Relaxed structures: C2 BaTi2O5(10-1) on F-43m GaAs(110)

1 cell of BaTi2O5(10-1) on 3 of GaAs(110), with [010] along [1-10]; the film is strained by +2.0% and −2.5% in the plane and +0.0% along its normal. The learned potential PET-MAD placed the film on the substrate, for up to three pairs of terminations. DFT then relaxed up to 6 Å on each side of the interface, with the rest of the substrate held and the rest of the film rigid, and the same atoms of each slab alone.

The interface (36 As, 15 Ba, 36 Ga, 75 O and 30 Ti atoms), relaxed in r2SCAN+rVV10:
192
Lattice="3.9949 0 0 0 16.9491 0 0 0 60.48" pbc="T T F"
As 3.987 1.229 7.044
As 3.987 6.878 7.044
As 3.987 12.528 7.044
Ga 1.99 2.421 7.713
Ga 1.99 8.071 7.713
Ga 1.99 13.72 7.713
Ga 3.994 0.015 9.198
Ga 3.994 5.665 9.198
Ga 3.994 11.314 9.198
As 1.995 4.246 9.297
As 1.995 9.896 9.297
As 1.995 15.546 9.297
As 3.994 1.387 11.263
Ga 1.997 2.811 11.295
As 3.994 7.037 11.263
Ga 1.997 8.46 11.295
As 3.994 12.687 11.263
Ga 1.997 14.11 11.295
Ga 0 0 13.277
As 1.998 4.237 13.277
Ga 0 5.65 13.277
As 1.998 9.887 13.277
Ga 0 11.299 13.277
As 1.998 15.537 13.277
As 0 1.412 15.274
Ga 1.998 2.825 15.274
As 0 7.062 15.274
Ga 1.998 8.475 15.274
As 0 12.712 15.274
Ga 1.998 14.124 15.274
Ga 0 0 17.272
As 1.998 4.237 17.272
Ga 0 5.65 17.272
As 1.998 9.887 17.272
Ga 0 11.299 17.272
As 1.998 15.537 17.272
As 0 1.412 19.269
Ga 1.998 2.825 19.269
As 0 7.062 19.269
Ga 1.998 8.475 19.269
As 0 12.712 19.269
Ga 1.998 14.124 19.269
Ga 0 0 21.267
As 1.998 4.237 21.267
Ga 0 5.65 21.267
As 1.998 9.887 21.267
Ga 0 11.299 21.267
As 1.998 15.537 21.267
As 0 1.412 23.264
Ga 1.998 2.825 23.264
As 0 7.062 23.264
Ga 1.998 8.475 23.264
As 0 12.712 23.264
Ga 1.998 14.124 23.264
Ga 3.991 5.576 25.176
As 1.994 9.96 25.176
Ga 3.994 0.011 25.321
As 1.993 4.176 25.287
Ga 3.992 11.342 25.292
As 1.997 15.508 25.316
As 3.986 7.223 26.948
Ga 1.991 8.6 27.164
Ga 2.001 13.959 27.253
As 3.988 1.44 27.399
Ga 1.988 2.867 27.391
As 0.003 12.549 27.431
Ga 3.943 5.682 28.693
Ga 3.983 16.726 29.197
As 1.945 4.519 29.303
Ga 0.005 10.772 29.309
As 1.995 15.307 29.297
As 2.002 9.406 29.377
O 2.083 1.584 30.282
O 0.012 11.5 31.111
O 0.029 16.892 31.236
Ti 1.913 0.174 31.537
Ti 2.14 2.968 31.469
O 3.994 3.299 31.629
Ba 3.976 14.046 31.764
O 0.011 8.731 31.901
Ti 0.021 10.342 32.497
O 1.959 1.554 32.763
O 2.022 4.492 32.857
Ba 2 7.541 33.02
O 2.013 10.367 33.017
O 2.027 15.833 32.983
O 2.009 13.145 33.234
Ti 0.037 4.368 33.286
O 0.037 5.956 34.269
Ba 3.961 0.636 34.382
O 0.016 11.358 34.377
Ti 2.062 11.75 34.39
O 0.063 14.716 34.533
O 0.007 3.254 34.572
Ti 1.851 14.619 34.553
O 0.016 8.629 34.664
O 2.006 13.045 35.793
O 2.064 6.977 35.875
Ti 3.849 7.058 35.888
O 1.996 1.508 35.956
Ti 0.044 9.902 35.965
O 2.02 10.325 35.968
O 2.038 15.79 36.076
Ba 1.979 4.135 36.164
Ti 2.01 0.334 37.203
O 0.01 8.576 37.177
O 0.019 11.442 37.332
O 0.031 5.882 37.439
Ba 3.983 14.358 37.44
O 0.019 0.321 37.545
O 0.012 3.184 37.699
Ti 2.014 11.427 37.675
Ba 1.972 7.645 38.764
O 2.039 12.932 38.802
O 2.02 1.453 38.895
Ti 0.036 1.877 38.91
Ti 3.854 4.719 38.976
O 2.057 4.759 38.995
O 1.997 10.303 38.967
O 2.005 15.677 39.038
O 0.01 3.087 40.291
O 0.058 14.003 40.338
O 0.024 0.36 40.436
O 3.992 8.459 40.363
Ti 1.854 14.042 40.357
Ti 2.037 16.884 40.422
O 0.041 5.828 40.534
Ba 3.968 11.117 40.569
O 2.007 15.576 41.63
Ti 0.012 7.334 41.656
O 2.017 1.493 41.785
Ba 1.986 4.409 41.893
O 2.028 12.882 41.893
O 2.016 7.321 41.998
Ti 0.016 1.479 42.128
O 2.009 10.184 42.153
Ba 3.969 14.645 43.218
O 0.041 2.983 43.255
O 0.022 8.454 43.348
O 0 0.354 43.42
Ti 2.033 8.877 43.364
Ti 1.857 11.719 43.429
O 0.06 11.759 43.448
O 0.007 5.728 43.491
O 2.007 10.088 44.745
O 2.056 4.054 44.791
Ti 3.852 4.093 44.81
O 1.994 15.459 44.817
Ti 0.04 6.935 44.875
O 2.021 7.361 44.889
Ba 1.971 1.169 45.022
O 2.038 12.828 44.987
O 0.01 5.627 46.083
Ti 2.01 14.335 46.109
O 0.019 8.493 46.239
O 0.031 2.933 46.346
Ba 3.983 11.409 46.346
O 0.019 14.321 46.451
O 0.012 0.235 46.606
Ti 2.014 8.479 46.581
Ba 1.962 4.661 47.626
O 2.06 9.959 47.726
O 1.989 7.307 47.828
O 2.023 15.442 47.813
Ti 0.054 15.87 47.827
O 2.059 1.837 47.895
Ti 3.841 1.755 47.903
O 2.012 12.712 47.984
O 0.014 0.198 49.115
O 0.088 11.057 49.249
Ti 1.875 11.214 49.196
O 3.976 5.591 49.266
Ba 3.941 8.229 49.381
Ti 2.094 14.091 49.426
O 0.017 14.417 49.4
O 0.037 2.893 49.485
Ti 3.991 4.437 50.52
O 2.027 12.641 50.536
Ba 1.998 1.245 50.792
O 2.016 15.432 50.751
O 2.086 9.989 50.882
O 2.013 4.298 50.976
O 1.917 7.298 51.017
Ti 0.027 15.447 51.358
Ba 0.012 11.818 51.949
O 0.015 0.152 51.978
O 0.013 5.494 52.202
Ti 1.996 5.941 52.237
Ti 1.853 8.71 52.274
O 0.026 14.211 52.537
O 0.143 9.12 52.607
O 2.058 7.2 53.475

The strained slab of C2 BaTi2O5(10-1) alone (15 Ba, 75 O and 30 Ti atoms), relaxed in r2SCAN+rVV10:
120
Lattice="3.9949 0 0 0 16.9491 0 0 0 38.4" pbc="T T F"
O 2.063 1.614 7.617
O 0.142 16.656 8.497
O 0.012 11.55 8.566
Ti 1.854 0.115 8.81
Ti 1.981 2.877 8.852
O 0.009 3.331 8.88
O 0.005 8.668 9.109
Ba 0.009 13.966 9.14
Ti 0.018 10.316 9.746
O 1.899 1.522 10.075
O 2.008 4.513 10.102
O 2.083 15.787 10.216
Ba 1.991 7.56 10.293
O 2.007 10.329 10.346
O 2.024 13.131 10.548
Ti 3.984 4.386 10.563
O 0.03 5.934 11.588
Ba 3.937 0.584 11.714
O 0.01 11.348 11.693
Ti 2.087 11.68 11.662
O 3.971 3.233 11.819
O 0.081 14.706 11.842
Ti 1.875 14.556 11.893
O 0.01 8.622 11.972
O 2.007 13.054 13.098
O 2.056 6.974 13.184
Ti 3.838 7.064 13.192
O 1.983 1.508 13.258
Ti 0.045 9.902 13.264
O 2.018 10.33 13.273
O 2.049 15.805 13.365
Ba 1.958 4.143 13.457
Ti 2.004 0.337 14.509
O 0.004 8.578 14.483
O 0.013 11.444 14.638
O 0.025 5.884 14.745
Ba 3.977 14.36 14.745
O 0.013 0.323 14.85
O 0.006 3.187 15.005
Ti 2.008 11.43 14.98
Ba 1.966 7.647 16.07
O 2.033 12.935 16.108
O 2.014 1.456 16.201
Ti 0.03 1.88 16.216
Ti 3.849 4.721 16.282
O 2.051 4.761 16.3
O 1.991 10.305 16.273
O 1.999 15.68 16.344
O 0.004 3.09 17.597
O 0.052 14.005 17.643
O 0.018 0.363 17.741
O 3.986 8.461 17.669
Ti 1.848 14.045 17.663
Ti 2.031 16.886 17.728
O 0.035 5.83 17.839
Ba 3.962 11.12 17.875
O 2.002 15.579 18.936
Ti 0.006 7.337 18.962
O 2.011 1.496 19.091
Ba 1.98 4.411 19.198
O 2.022 12.884 19.198
O 2.011 7.324 19.303
Ti 0.01 1.481 19.434
O 2.003 10.187 19.458
Ba 3.963 14.648 20.523
O 0.035 2.986 20.561
O 3.989 0.356 20.726
O 0.017 8.456 20.654
Ti 2.027 8.88 20.669
Ti 1.851 11.722 20.735
O 0.001 5.731 20.797
O 0.054 11.761 20.753
O 2.05 4.057 22.097
Ti 3.846 4.096 22.116
O 2.001 10.09 22.05
O 1.988 15.462 22.122
Ti 0.034 6.938 22.181
O 2.015 7.363 22.195
Ba 1.965 1.171 22.328
O 2.032 12.831 22.293
O 0.004 5.63 23.389
Ti 2.004 14.337 23.415
O 0.013 8.496 23.544
O 0.025 2.936 23.652
Ba 3.977 11.412 23.652
O 0.013 14.324 23.757
O 0.006 0.238 23.911
Ti 2.008 8.482 23.887
Ba 1.957 4.664 24.931
O 2.054 9.961 25.031
O 1.984 7.31 25.134
O 2.018 15.445 25.119
Ti 0.049 15.873 25.133
O 2.053 1.84 25.201
Ti 3.835 1.757 25.208
O 2.006 12.714 25.289
O 0.008 0.201 26.421
Ti 1.869 11.217 26.502
O 3.97 5.594 26.572
O 0.082 11.06 26.555
Ba 3.935 8.232 26.686
Ti 2.088 14.094 26.732
O 0.011 14.42 26.706
O 0.031 2.896 26.791
Ti 3.985 4.44 27.826
O 2.021 12.643 27.842
Ba 1.992 1.247 28.098
O 2.01 15.435 28.057
O 2.081 9.992 28.188
O 2.007 4.301 28.281
O 1.911 7.301 28.323
Ti 0.021 15.45 28.664
O 0.009 0.155 29.284
Ba 0.006 11.821 29.254
O 0.007 5.496 29.508
Ti 1.991 5.944 29.543
Ti 1.847 8.712 29.58
O 0.021 14.214 29.843
O 0.137 9.123 29.913
O 2.053 7.202 30.78

The interface (36 As, 15 Ba, 36 Ga, 75 O and 30 Ti atoms), relaxed in r2SCAN+rVV10:
192
Lattice="3.9949 0 0 0 16.9491 0 0 0 60.48" pbc="T T F"
As 3.987 1.229 6.859
As 3.987 6.878 6.859
As 3.987 12.528 6.859
Ga 1.99 2.421 7.528
Ga 1.99 8.071 7.528
Ga 1.99 13.72 7.528
Ga 3.994 0.015 9.012
Ga 3.994 5.665 9.012
Ga 3.994 11.314 9.012
As 1.995 4.246 9.112
As 1.995 9.896 9.112
As 1.995 15.546 9.112
As 3.994 1.387 11.078
Ga 1.997 2.811 11.11
As 3.994 7.037 11.078
Ga 1.997 8.46 11.11
As 3.994 12.687 11.078
Ga 1.997 14.11 11.11
Ga 0 0 13.091
As 1.998 4.237 13.091
Ga 0 5.65 13.091
As 1.998 9.887 13.091
Ga 0 11.299 13.091
As 1.998 15.537 13.091
As 0 1.412 15.089
Ga 1.998 2.825 15.089
As 0 7.062 15.089
Ga 1.998 8.475 15.089
As 0 12.712 15.089
Ga 1.998 14.124 15.089
Ga 0 0 17.086
As 1.998 4.237 17.086
Ga 0 5.65 17.086
As 1.998 9.887 17.086
Ga 0 11.299 17.086
As 1.998 15.537 17.086
As 0 1.412 19.084
Ga 1.998 2.825 19.084
As 0 7.062 19.084
Ga 1.998 8.475 19.084
As 0 12.712 19.084
Ga 1.998 14.124 19.084
Ga 0 0 21.081
As 1.998 4.237 21.081
Ga 0 5.65 21.081
As 1.998 9.887 21.081
Ga 0 11.299 21.081
As 1.998 15.537 21.081
As 0 1.412 23.079
Ga 1.998 2.825 23.079
As 0 7.062 23.079
Ga 1.998 8.475 23.079
As 0 12.712 23.079
Ga 1.998 14.124 23.079
Ga 0.001 5.587 25.035
Ga 0.001 11.271 25.017
As 1.998 4.17 25.139
As 1.998 9.876 25.055
As 1.998 15.579 25.053
Ga 0 0.06 25.152
As 0.001 12.778 26.93
As 0.002 7.055 27.026
Ga 2 8.432 27.017
Ga 1.998 14.198 27.057
Ga 1.999 2.804 27.247
As 0.001 1.372 27.262
Ga 0.003 11.028 28.514
Ga 0.003 5.286 28.665
As 2.001 9.821 29.071
As 1.992 15.257 29.166
Ga 3.991 16.683 29.168
As 2.001 4.144 29.358
O 0.002 0.179 30.969
O 0.005 8.191 31.362
Ti 1.998 8.608 31.466
O 0.005 2.956 31.739
Ba 3.969 14.406 31.879
Ti 0.01 1.345 32.345
O 1.995 9.98 32.406
O 2.004 7.123 32.699
O 2.008 1.338 32.865
Ba 1.993 4.079 32.991
O 2.021 12.839 33.101
O 2 15.507 33.148
Ti 0.002 7.239 33.151
O 0.029 5.719 34.139
Ba 3.98 11.073 34.074
O 0.014 0.387 34.262
Ti 2.035 16.887 34.311
O 3.989 8.423 34.37
O 0.043 13.99 34.545
Ti 1.887 13.985 34.506
O 0.008 3.096 34.572
O 2.018 15.724 35.746
Ti 3.845 4.641 35.824
O 2.06 4.768 35.778
O 2.002 10.269 35.785
O 2.014 1.436 35.868
Ti 0.042 1.795 35.86
Ba 1.972 7.636 36.077
O 2.025 12.94 36.098
O 0.009 3.151 37.075
Ti 2.009 11.393 37.102
O 0.018 0.285 37.231
O 0.03 5.845 37.338
Ba 3.982 14.318 37.338
O 0.018 11.406 37.443
Ti 2.013 0.299 37.573
O 0.011 8.543 37.598
Ba 1.971 4.082 38.663
O 2.038 15.744 38.701
Ti 0.035 9.85 38.809
O 2.019 10.274 38.793
O 1.996 1.424 38.866
O 2.056 6.968 38.893
Ti 3.854 7.008 38.874
O 2.004 12.999 38.937
O 0.009 8.639 40.19
O 0.057 14.673 40.236
O 3.991 3.268 40.262
O 0.023 11.366 40.334
Ti 2.036 11.792 40.321
Ti 1.853 14.634 40.256
O 0.04 5.899 40.432
Ba 3.967 0.609 40.468
O 2.007 13.1 41.529
Ti 0.011 4.393 41.555
O 2.016 10.234 41.684
Ba 1.985 7.318 41.791
O 2.027 15.794 41.791
O 2.015 4.406 41.896
Ti 0.015 10.248 42.026
O 2.008 1.543 42.051
Ba 3.968 14.031 43.116
O 0.021 3.273 43.247
O 0.04 8.744 43.154
Ti 1.856 0.008 43.328
Ti 2.032 2.849 43.262
O 3.994 11.373 43.319
O 0.059 16.917 43.346
O 0.006 5.999 43.39
O 2.006 1.639 44.643
Ti 3.851 7.634 44.709
O 2.055 7.673 44.69
O 1.993 13.217 44.715
O 2.02 4.366 44.788
Ti 0.039 4.792 44.774
Ba 1.97 10.558 44.921
O 2.037 15.848 44.885
O 0.009 6.099 45.982
Ti 2.009 14.341 46.008
O 0.018 3.234 46.137
Ba 3.982 0.318 46.245
O 0.03 8.794 46.244
O 0.018 14.354 46.349
Ti 2.013 3.248 46.48
O 0.011 11.491 46.504
O 2.038 1.743 47.607
Ba 1.971 7.03 47.569
Ti 0.035 12.798 47.716
O 2.019 13.222 47.7
O 1.996 4.373 47.772
O 2.056 9.917 47.8
Ti 3.854 9.957 47.781
O 2.004 15.947 47.843
O 0.01 11.555 49.045
Ti 1.867 0.58 49.106
O 0.072 0.662 49.13
O 3.984 6.176 49.241
Ba 3.951 3.57 49.316
O 0.043 8.796 49.261
O 0.018 14.284 49.313
Ti 2.054 14.64 49.26
O 2.01 16.036 50.412
Ti 0.005 7.344 50.532
Ba 1.976 10.329 50.537
O 2.017 13.239 50.647
O 2.064 1.708 50.742
O 1.933 4.388 50.935
O 2.005 7.316 50.851
Ti 0.022 13.281 51.175
Ba 3.987 16.939 51.775
O 0.014 8.981 52.007
Ti 2.025 5.776 52.124
O 0 6.119 52.109
O 0.028 11.641 52.067
Ti 1.853 3.03 52.221
O 0.019 14.483 52.34
O 0.125 2.573 52.502
Ti 3.931 10.213 53.217
O 2.038 4.47 53.385
O 2.138 10.213 53.645

The strained slab of C2 BaTi2O5(10-1) alone (15 Ba, 75 O and 30 Ti atoms), relaxed in r2SCAN+rVV10:
120
Lattice="3.9949 0 0 0 16.9491 0 0 0 35.84" pbc="T T F"
O 0.012 8.118 6.687
O 0.009 16.88 6.7
Ti 2.009 8.488 6.88
O 0.01 2.87 7.183
Ba 3.971 14.519 7.376
O 2.006 9.938 7.677
Ti 0.017 1.219 7.841
O 2.011 7.169 8.18
O 2.011 1.281 8.429
Ba 2 3.932 8.407
Ti 0.012 7.214 8.634
O 2.018 12.796 8.599
O 2.002 15.458 8.68
O 0.035 5.727 9.6
Ba 3.976 11.099 9.566
O 0.016 0.342 9.818
O 0.002 8.425 9.818
Ti 2.043 16.865 9.833
O 0.041 13.949 10.037
Ti 1.886 13.959 10.002
O 0.014 3.083 10.082
Ti 3.847 4.596 11.32
O 2.067 4.766 11.252
O 2.003 10.248 11.272
O 2.014 15.682 11.272
O 2.016 1.413 11.378
Ti 0.047 1.757 11.355
Ba 1.974 7.614 11.595
O 2.026 12.907 11.597
O 0.01 3.128 12.575
Ti 2.009 11.37 12.601
O 0.019 0.262 12.731
O 0.03 5.822 12.838
Ba 3.983 14.295 12.838
O 0.018 11.383 12.943
Ti 2.013 0.277 13.073
O 0.011 8.52 13.098
Ba 1.971 4.059 14.163
O 2.038 15.721 14.201
Ti 0.035 9.827 14.309
O 2.019 10.251 14.293
O 1.997 1.401 14.366
O 2.057 6.945 14.393
Ti 3.854 6.985 14.374
O 2.004 12.976 14.437
O 0.009 8.617 15.69
O 0.058 14.65 15.736
O 3.991 3.245 15.762
O 0.023 11.343 15.834
Ti 2.037 11.769 15.82
Ti 1.854 14.611 15.755
O 0.04 5.876 15.932
Ba 3.968 0.587 15.967
O 2.007 13.077 17.029
Ti 0.012 4.37 17.055
O 2.016 10.211 17.184
Ba 1.985 7.295 17.291
O 2.028 15.771 17.291
O 2.016 4.383 17.396
Ti 0.016 10.225 17.526
O 2.009 1.52 17.551
Ba 3.969 14.008 18.616
O 0.022 3.25 18.746
O 0.041 8.721 18.654
Ti 2.033 2.827 18.762
O 3.994 11.35 18.819
O 0.059 16.894 18.846
Ti 1.857 16.934 18.828
O 0.007 5.976 18.89
O 2.007 1.616 20.143
O 2.055 7.65 20.189
Ti 3.851 7.611 20.209
O 1.994 13.194 20.215
O 2.021 4.343 20.287
Ti 0.039 4.769 20.274
Ba 1.97 10.535 20.421
O 2.038 15.825 20.385
O 0.01 6.077 21.482
Ti 2.009 14.318 21.508
O 0.019 3.211 21.637
Ba 3.983 0.295 21.744
O 0.03 8.771 21.744
O 0.018 14.332 21.849
Ti 2.013 3.225 21.98
O 0.011 11.468 22.004
O 2.038 1.72 23.107
Ba 1.971 7.008 23.069
Ti 0.035 12.775 23.215
O 2.019 13.199 23.2
O 1.997 4.35 23.272
O 2.057 9.894 23.299
Ti 3.854 9.934 23.281
O 2.004 15.924 23.343
O 0.011 11.532 24.545
O 0.072 0.639 24.63
Ti 1.867 0.557 24.606
O 3.984 6.153 24.741
Ba 3.952 3.547 24.816
O 0.043 8.774 24.761
O 0.018 14.261 24.812
Ti 2.055 14.617 24.76
O 2.01 16.013 25.912
Ti 0.005 7.321 26.032
Ba 1.976 10.306 26.037
O 2.017 13.216 26.146
O 2.064 1.685 26.242
O 1.934 4.365 26.435
O 2.005 7.293 26.351
Ti 0.022 13.258 26.675
Ba 3.987 16.916 27.275
O 0.014 8.958 27.507
Ti 2.025 5.753 27.624
O 0 6.096 27.609
O 0.028 11.618 27.567
Ti 1.853 3.007 27.721
O 0.019 14.46 27.84
O 0.125 2.55 28.002
Ti 3.931 10.19 28.717
O 2.038 4.447 28.885
O 2.139 10.19 29.145

The interface (36 As, 15 Ba, 36 Ga, 75 O and 30 Ti atoms), relaxed in r2SCAN+rVV10:
192
Lattice="3.9949 0 0 0 16.9491 0 0 0 60.48" pbc="T T F"
As 3.987 1.229 7.161
As 3.987 6.878 7.161
As 3.987 12.528 7.161
Ga 1.99 2.421 7.83
Ga 1.99 8.071 7.83
Ga 1.99 13.72 7.83
Ga 3.994 0.015 9.315
Ga 3.994 5.665 9.315
Ga 3.994 11.314 9.315
As 1.995 4.246 9.415
As 1.995 9.896 9.415
As 1.995 15.546 9.415
As 3.994 1.387 11.38
Ga 1.997 2.811 11.412
As 3.994 7.037 11.38
Ga 1.997 8.46 11.412
As 3.994 12.687 11.38
Ga 1.997 14.11 11.412
Ga 0 0 13.394
As 1.998 4.237 13.394
Ga 0 5.65 13.394
As 1.998 9.887 13.394
Ga 0 11.299 13.394
As 1.998 15.537 13.394
As 0 1.412 15.391
Ga 1.998 2.825 15.391
As 0 7.062 15.391
Ga 1.998 8.475 15.391
As 0 12.712 15.391
Ga 1.998 14.124 15.391
Ga 0 0 17.389
As 1.998 4.237 17.389
Ga 0 5.65 17.389
As 1.998 9.887 17.389
Ga 0 11.299 17.389
As 1.998 15.537 17.389
As 0 1.412 19.386
Ga 1.998 2.825 19.386
As 0 7.062 19.386
Ga 1.998 8.475 19.386
As 0 12.712 19.386
Ga 1.998 14.124 19.386
Ga 0 0 21.384
As 1.998 4.237 21.384
Ga 0 5.65 21.384
As 1.998 9.887 21.384
Ga 0 11.299 21.384
As 1.998 15.537 21.384
As 0 1.412 23.381
Ga 1.998 2.825 23.381
As 0 7.062 23.381
Ga 1.998 8.475 23.381
As 0 12.712 23.381
Ga 1.998 14.124 23.381
Ga 0.006 16.905 25.33
As 2.007 4.251 25.352
Ga 0.011 5.662 25.376
As 2.005 9.869 25.425
Ga 0.007 11.314 25.423
As 2.004 15.509 25.376
As 0.012 1.388 27.277
Ga 2.01 2.788 27.304
As 0.031 7.045 27.43
As 0.014 12.768 27.429
Ga 2.035 8.504 27.495
Ga 2.007 14.211 27.463
Ga 0.012 5.113 28.908
Ga 3.972 16.853 29.207
Ga 0.048 11.247 29.341
As 2.008 3.895 29.492
As 2.051 9.768 29.584
As 1.995 15.465 29.572
O 3.937 1.107 30.778
O 3.903 12.304 31.002
Ti 1.891 1.158 31.246
O 1.878 5.401 32.224
Ti 3.753 13.709 32.276
O 1.894 2.537 32.444
O 1.907 10.711 32.398
Ti 3.663 10.906 32.413
O 1.909 13.978 32.388
O 1.898 16.899 32.471
Ba 1.831 7.911 32.622
Ti 1.889 4.185 33.371
O 3.812 12.369 33.536
O 3.88 15.202 33.544
O 3.902 9.584 33.777
O 3.881 4.125 33.867
Ti 1.855 15.229 33.943
Ba 3.859 1.264 33.983
O 3.863 6.961 34.057
O 1.881 5.19 35.192
Ti 3.912 5.571 35.211
Ba 1.81 11.456 35.183
O 1.851 14.075 35.236
O 1.9 16.674 35.219
Ti 3.712 8.436 35.4
O 1.926 8.534 35.375
O 1.875 2.47 35.455
O 3.87 6.859 36.609
O 3.915 0.837 36.721
Ti 1.714 0.88 36.727
O 3.852 12.246 36.734
Ti 1.897 3.721 36.792
O 3.879 4.147 36.806
O 3.896 9.615 36.904
Ba 3.828 14.904 36.939
O 1.868 2.414 38
Ti 3.867 11.121 38.026
O 1.877 5.28 38.156
Ba 1.846 8.196 38.263
O 1.888 16.669 38.263
O 1.876 11.108 38.368
Ti 3.871 5.266 38.498
O 1.869 13.971 38.523
Ba 3.829 1.483 39.588
O 3.896 6.77 39.626
O 3.877 12.241 39.718
Ti 1.893 12.664 39.734
O 3.855 4.141 39.791
Ti 1.717 15.506 39.799
O 3.915 15.546 39.818
O 3.862 9.515 39.862
O 1.867 13.875 41.115
O 1.854 2.297 41.187
O 1.916 7.841 41.161
Ti 3.712 7.88 41.181
Ti 3.895 10.722 41.246
O 1.881 11.148 41.259
Ba 1.831 4.955 41.393
O 1.898 16.615 41.357
Ti 1.87 1.172 42.48
O 3.865 9.414 42.454
O 3.874 12.28 42.609
O 3.886 6.72 42.716
Ba 3.843 15.196 42.716
O 3.874 1.159 42.821
O 3.867 4.022 42.976
Ti 1.874 12.266 42.951
Ba 1.831 8.483 44.041
O 1.899 13.77 44.079
O 1.88 2.292 44.172
Ti 3.891 2.715 44.187
O 1.857 11.141 44.244
O 1.917 5.597 44.271
Ti 3.715 5.557 44.253
O 1.865 16.515 44.315
O 3.865 3.926 45.568
O 3.852 9.297 45.64
O 3.913 14.841 45.614
Ti 1.714 14.88 45.634
Ti 1.897 0.773 45.699
O 3.879 1.199 45.712
O 3.896 6.666 45.81
Ba 3.828 11.956 45.846
Ti 3.867 8.173 46.933
O 1.868 16.414 46.907
O 1.877 2.331 47.062
Ba 1.846 5.247 47.17
O 1.888 13.72 47.169
O 1.876 8.159 47.274
Ti 3.871 2.317 47.405
O 1.869 11.023 47.429
O 3.888 3.852 48.406
Ba 3.83 15.491 48.413
O 3.876 9.32 48.622
O 3.861 1.19 48.726
O 3.867 6.636 48.719
Ti 1.911 9.661 48.653
Ti 1.702 12.491 48.692
O 3.921 12.659 48.739
O 1.868 10.984 49.921
O 1.899 4.894 49.958
Ti 3.738 4.904 50.004
Ti 3.912 7.812 50.163
O 1.875 8.235 50.178
O 1.858 16.333 50.205
Ba 1.835 2.058 50.441
O 1.895 13.645 50.377
O 3.86 6.408 51.315
O 3.875 3.737 51.397
Ti 1.869 15.114 51.376
O 3.87 9.173 51.585
Ba 3.857 11.81 51.621
O 3.871 15.02 51.847
Ti 1.878 9.107 52.175
O 3.864 0.88 52.302
Ba 1.833 5.487 52.647
O 1.87 10.764 52.81
Ti 3.866 16.384 53.104
O 1.873 7.814 53.31
O 1.871 16.032 53.312

The strained slab of C2 BaTi2O5(10-1) alone (15 Ba, 75 O and 30 Ti atoms), relaxed in r2SCAN+rVV10:
120
Lattice="3.9949 0 0 0 16.9491 0 0 0 35.84" pbc="T T F"
O 0.024 1.112 6.681
O 3.934 12.336 6.958
Ti 1.804 1.105 7.107
O 2.019 10.441 7.841
O 1.897 5.378 8.005
Ti 3.749 10.887 8.12
Ti 3.806 13.635 8.212
O 1.904 13.984 8.226
O 1.901 2.531 8.263
O 1.895 16.829 8.324
Ba 1.88 7.86 8.542
Ti 1.901 4.17 9.162
O 3.778 12.241 9.407
O 3.886 15.171 9.483
O 3.956 9.571 9.587
O 3.894 4.129 9.688
Ba 3.85 1.232 9.795
Ti 1.861 15.207 9.809
O 3.894 6.944 9.901
O 1.896 5.177 11.014
Ti 3.932 5.536 11.045
Ba 1.826 11.417 11.031
O 1.863 14.033 11.096
O 1.912 16.658 11.075
Ti 3.755 8.425 11.231
O 1.958 8.521 11.204
O 1.886 2.462 11.292
O 3.895 6.851 12.443
O 3.93 0.831 12.569
Ti 1.731 0.867 12.562
Ti 1.914 3.709 12.627
O 3.895 4.135 12.64
O 3.868 12.233 12.568
O 3.912 9.602 12.738
Ba 3.845 14.892 12.774
O 1.884 2.401 13.835
Ti 3.884 11.109 13.861
O 1.893 5.267 13.99
Ba 1.862 8.183 14.097
O 1.905 16.656 14.097
O 1.893 11.095 14.202
Ti 3.888 5.253 14.332
O 1.886 13.959 14.357
Ba 3.845 1.47 15.422
O 3.913 6.758 15.46
O 3.871 4.128 15.625
O 3.894 12.228 15.553
Ti 1.91 12.652 15.568
Ti 1.733 15.493 15.634
O 3.879 9.503 15.696
O 3.931 15.533 15.652
O 1.884 13.862 16.949
O 1.871 2.284 17.021
O 1.932 7.828 16.995
Ti 3.728 7.868 17.015
Ti 3.911 10.709 17.08
O 1.897 11.135 17.093
Ba 1.847 4.943 17.227
O 1.915 16.602 17.191
Ti 1.886 1.16 18.314
O 3.882 9.402 18.288
O 3.891 12.268 18.443
O 3.902 6.707 18.55
Ba 3.86 15.183 18.551
O 3.89 1.147 18.656
O 3.883 4.01 18.81
Ti 1.89 12.253 18.786
Ba 1.848 8.47 19.875
O 1.915 13.758 19.913
O 1.896 2.279 20.006
Ti 3.907 2.703 20.021
Ti 3.731 5.544 20.087
O 1.934 5.584 20.106
O 1.874 11.128 20.078
O 1.881 16.503 20.149
O 3.881 3.913 21.402
O 3.93 14.829 21.449
Ti 1.914 0.76 21.533
O 3.895 1.186 21.547
O 3.868 9.284 21.474
Ti 1.731 14.868 21.468
O 3.912 6.654 21.645
Ba 3.845 11.943 21.68
O 1.884 16.402 22.741
Ti 3.884 8.16 22.767
O 1.893 2.319 22.896
Ba 1.862 5.235 23.004
O 1.905 13.708 23.004
O 1.893 8.147 23.109
Ti 3.888 2.304 23.239
O 1.886 11.01 23.263
O 3.904 3.839 24.24
Ba 3.847 15.478 24.247
O 3.892 9.307 24.456
Ti 1.927 9.648 24.488
Ti 1.718 12.479 24.526
O 3.877 1.178 24.56
O 3.884 6.623 24.553
O 3.938 12.646 24.573
O 1.915 4.881 25.792
Ti 3.754 4.891 25.839
O 1.885 10.972 25.756
Ti 3.929 7.8 25.997
O 1.891 8.223 26.013
O 1.875 16.32 26.039
O 1.912 13.632 26.212
Ba 1.852 2.045 26.275
O 3.876 6.396 27.149
O 3.891 3.724 27.232
Ti 1.885 15.101 27.21
O 3.886 9.16 27.419
Ba 3.874 11.798 27.455
O 3.887 15.008 27.681
Ti 1.894 9.095 28.009
O 3.88 0.868 28.137
Ba 1.849 5.474 28.482
O 1.887 10.752 28.645
Ti 3.882 16.371 28.938
O 1.89 7.801 29.145
O 1.888 16.019 29.146
